Crystal record: Ba2SrIn3Ge3H3 (R3)

This crystal was built from BaInSnH (P3m1; itself a constructed crystal) by replacing 33.3% of the Ba by Sr in an ordered pattern, then replacing Sn by Ge.

The geometry is from HSE06 (VASP, 520 eV cutoff) under symmetry constraints. Values from r2SCAN (VASP) and the machine-learned potential MACE-MPA-0 follow a separate relaxation.

Computing times, on virtual CPUs of a shared AMD EPYC server
Method | k-points | One run
HSE06 (VASP) | 2×2×2 | not given
r2SCAN (VASP) | 4×4×4 | not given
MS2 (GPAW) | 4×4×4 | 4 min on 8 CPUs
MS1 (VASP) | 4×4×4 | not given
HSE12 (VASP) | 2×2×2 | not given
MACE-MPA-0 | n/a | under 1 s on 1 CPU
One run is the wall time to compute the 12-atom cell from scratch, at fixed geometry with those k-points, plus any analysis of its bands, orbitals and charges, which differs between methods. Semilocal runs correct the energies, forces and stresses of HSE06 (VASP) for a coarse k-mesh, and a single run's time leaves them out.

Optical values are for the mean permittivity over polarisations, from direct transitions, broadened by 0.1 eV or more, and lack excitons, local fields and phonons. They have a k-mesh of their own (6×6×6), which can leave them a few per cent off. For HSE06 they come from its own bands, often on a coarser mesh. The onset of absorption is not the band gap. In tests on known crystals, it was typically 23% too low in PBEsol and 8% too low in r2SCAN, but 9% too high with the hybrid HSE06. The HSE06 k-mesh is coarse, which can put its gap about 0.1 eV off.

Band gap (eV): HSE06 gives 0.93, r2SCAN gives 0.68
Formation energy (eV/atom): HSE06 gives −0.486, r2SCAN gives −0.549, MACE-MPA-0 gives −0.435
Volume per atom (Å³): HSE06 gives 23.26, r2SCAN gives 23.27, MACE-MPA-0 gives 23.15
Onset of strong absorption (10 per μm), in eV: HSE06 gives 1.66, r2SCAN gives 1.38

In HSE06 the gap is nearly direct. LDA in the program Quantum ESPRESSO disagrees on the band gap, giving 0.31 eV. MS1 typically makes a semiconductor's gap 0.6 eV too narrow. MS1 in the program VASP disagrees on the band gap, giving 0.32 eV.

At 0 K, MACE-MPA-0 finds no imaginary vibration at the zone centre.

data_Ba2SrIn3Ge3H3
_symmetry_space_group_name_H-M 'R3'
_symmetry_Int_Tables_number 146
_cell_length_a 7.807
_cell_length_b 7.807
_cell_length_c 15.866
_cell_angle_alpha 90
_cell_angle_beta 90
_cell_angle_gamma 120
loop_
_atom_site_label
_atom_site_fract_x
_atom_site_fract_y
_atom_site_fract_z
H1 0.0023 0.3222 0.0265
In1 0.0018 0.3283 0.1489
Ge1 0.663 0.0027 0.1903
Sr1 0 0 0.9915
Ba1 0 0 0.3281
Ba2 0 0 0.6629